Relaxed structures from a DFT study of the reaction SiH2Cl* → SiH2* + Cl* (decomposition of an adsorbed fragment; the group's Cl moves to a surface Si atom that is three or more bonds from its site, and its Si atom bonds to a surface Si atom that is two bonds from its site) at the two atoms of one dimer (Si-SiH2Cl and Si-Cl) on otherwise clean Si(001)-2×1

They can include metastable forms and reference structures, such as a clean host or a free molecule. Learned potentials proposed many of the starting structures, and made any amorphous part.

A slab (Cl2H34Si113), relaxed in r2SCAN+rVV10 with the first 64 atoms held:
149
Lattice="15.3748 0 0 0 15.3748 0 0 0 25" pbc="T T F"
H 1.922 0.789 6
H 5.766 0.789 6
H 9.609 0.789 6
H 13.453 0.789 6
H 1.922 3.055 6
H 5.766 3.055 6
H 9.609 3.055 6
H 13.453 3.055 6
H 1.922 4.633 6
H 5.766 4.633 6
H 9.609 4.633 6
H 13.453 4.633 6
H 1.922 6.899 6
H 5.766 6.899 6
H 9.609 6.899 6
H 13.453 6.899 6
H 1.922 8.476 6
H 5.766 8.476 6
H 9.609 8.476 6
H 13.453 8.476 6
H 1.922 10.742 6
H 5.766 10.742 6
H 9.609 10.742 6
H 13.453 10.742 6
H 1.922 12.32 6
H 5.766 12.32 6
H 9.609 12.32 6
H 13.453 12.32 6
H 1.922 14.586 6
H 5.766 14.586 6
H 9.609 14.586 6
H 13.453 14.586 6
Si 1.922 1.922 6.968
Si 5.766 1.922 6.968
Si 9.609 1.922 6.968
Si 13.453 1.922 6.968
Si 1.922 5.766 6.968
Si 5.766 5.766 6.968
Si 9.609 5.766 6.968
Si 13.453 5.766 6.968
Si 1.922 9.609 6.968
Si 5.766 9.609 6.968
Si 9.609 9.609 6.968
Si 13.453 9.609 6.968
Si 1.922 13.453 6.968
Si 5.766 13.453 6.968
Si 9.609 13.453 6.968
Si 13.453 13.453 6.968
Si 0 1.922 8.327
Si 3.844 1.922 8.327
Si 7.687 1.922 8.327
Si 11.531 1.922 8.327
Si 0 5.766 8.327
Si 3.844 5.766 8.327
Si 7.687 5.766 8.327
Si 11.531 5.766 8.327
Si 0 9.609 8.327
Si 3.844 9.609 8.327
Si 7.687 9.609 8.327
Si 11.531 9.609 8.327
Si 0 13.453 8.327
Si 3.844 13.453 8.327
Si 7.687 13.453 8.327
Si 11.531 13.453 8.327
Si 15.324 0.003 9.676
Si 3.894 3.847 9.692
Si 7.662 3.847 9.7
Si 15.35 3.844 9.693
Si 11.569 3.852 9.709
Si 3.848 7.681 9.679
Si 7.622 7.687 9.677
Si 11.579 7.674 9.668
Si 15.333 7.683 9.673
Si 0.001 11.535 9.679
Si 3.884 11.538 9.671
Si 7.649 11.535 9.672
Si 11.61 11.543 9.665
Si 3.871 15.373 9.686
Si 7.636 15.364 9.701
Si 11.541 15.366 9.703
Si 1.902 0.004 10.935
Si 9.607 7.633 10.893
Si 9.64 11.556 10.885
Si 1.938 3.855 10.957
Si 9.61 3.863 10.999
Si 1.893 7.685 10.955
Si 1.95 11.518 10.961
Si 9.582 15.346 11.003
Si 13.436 0.019 11.133
Si 5.726 7.671 11.121
Si 13.454 7.666 11.122
Si 5.762 11.548 11.117
Si 13.495 11.536 11.118
Si 5.784 3.857 11.158
Si 13.467 3.856 11.158
Si 5.747 15.372 11.158
Si 9.67 9.601 12.098
Si 1.916 1.919 12.263
Si 9.592 1.918 12.312
Si 1.916 5.768 12.286
Si 9.58 5.801 12.346
Si 1.949 9.602 12.289
Si 9.53 13.377 12.346
Si 1.921 13.46 12.256
Si 5.688 9.612 12.473
Si 13.556 9.604 12.49
Si 13.516 13.462 12.517
Si 5.743 1.927 12.558
Si 13.465 1.927 12.565
Si 5.716 5.781 12.579
Si 13.461 5.774 12.579
Si 5.744 13.445 12.57
Si 7.817 9.613 13.458
Si 11.499 9.556 13.633
Si 0.121 1.825 13.81
Si 7.764 1.835 13.826
Si 3.719 2.038 13.811
Si 11.431 2.043 13.828
Si 3.683 5.726 13.81
Si 11.406 5.743 13.822
Si 0.112 5.905 13.836
Si 0.143 9.466 13.83
Si 3.72 9.639 13.82
Si 3.717 13.347 13.806
Si 11.499 13.484 13.787
Si 0.136 13.563 13.812
Si 7.721 5.893 13.887
Si 7.735 13.461 13.908
Si 2.847 0.005 14.546
Si 0.998 3.871 14.529
Si 1.001 11.509 14.521
Si 10.59 11.494 14.49
Si 10.453 0.053 14.553
Si 8.662 3.864 14.587
Si 10.793 7.737 14.943
Si 3.066 7.681 14.984
Si 8.403 7.922 14.979
Si 8.285 11.364 14.973
Si 3.216 3.87 15.235
Si 10.884 3.885 15.215
Si 3.221 11.508 15.22
Si 0.623 0.008 15.274
Si 0.642 7.686 15.331
Si 8.256 15.362 15.25
Si 7.71 9.613 16.532
H 6.223 9.656 16.524
Cl 4.004 7.636 16.859
Cl 11.548 7.901 16.872
H 8.211 9.646 17.933
